Computed properties of CrFe2I6 (C2/m)

CrFe2I6 was derived from PbMn2I6 (C2/m; itself a constructed crystal) by replacing Mn by Fe, then replacing Pb by Cr.

Method
Structure relaxed by r2SCAN+rVV10 in a DFT program. Relaxed separately: rVV10.

Computing times, on virtual CPUs of a shared AMD EPYC server
Method | k-points | One run
r2SCAN+rVV10 | 7×4×7 | 2.8 min on 8 CPUs
rVV10 | 7×4×7 | 2.6 min on 4 CPUs
r2SCAN | 7×4×7 | 2.9 min on 2 CPUs
HSE06 | 7×4×7 | 1.7 min on 16 CPUs
One run is the wall time to compute the 9-atom cell from scratch, at fixed geometry with those k-points, plus any analysis of its bands, orbitals and charges, which differs between methods.

The cell's proportions changed by 25% as it relaxed. r2SCAN+rVV10 tends to overstate a metal's moments. r2SCAN+rVV10 often misses the gap of magnetic compounds like this one. The formation energy's elemental references include the I2 molecule. The density of states is a broadened average over interpolated bands, and can be 20% or more from the value at the Fermi level itself. Bulk CrFe2I6 was computed with parallel spins. At its relaxed geometry under rVV10, the lower of two antiparallel starts ends within 15 meV per magnetic atom, so the true order is left open.

Structure
data_CrFe2I6
_symmetry_space_group_name_H-M 'C2/m'
_symmetry_Int_Tables_number 12
_cell_length_a 19.303
_cell_length_b 3.858
_cell_length_c 7.998
_cell_angle_alpha 90
_cell_angle_beta 105.63
_cell_angle_gamma 90
loop_
_atom_site_label
_atom_site_fract_x
_atom_site_fract_y
_atom_site_fract_z
Fe1 0.3007 0 0.6142
I1 0.1692 0 0.1209
I2 0.1601 0 0.5884
I3 0.4955 0 0.2379
Cr1 0 0 0

Stability
At 0 K, r2SCAN+rVV10 finds no imaginary vibration at the zone centre, though rVV10 finds it unstable, with imaginary vibration at the zone centre (down to 36i cm⁻¹).

Properties
Method | Formation energy (eV/atom) | Spin moment per atom (μB) | Volume per atom (Å³) | Density of states at E_F (states/eV per atom)
r2SCAN+rVV10 | −0.638 | 1.30 | 31.86 | 0.37
rVV10 | −0.488 | 1.15 | 31.54 | 0.45

It has no band gap in r2SCAN+rVV10, and the states at the Fermi level are mainly Cr d and Fe d. PBEsol+DMFT in the program w2dynamics has no result, as it moved more charge than its fixed density allows.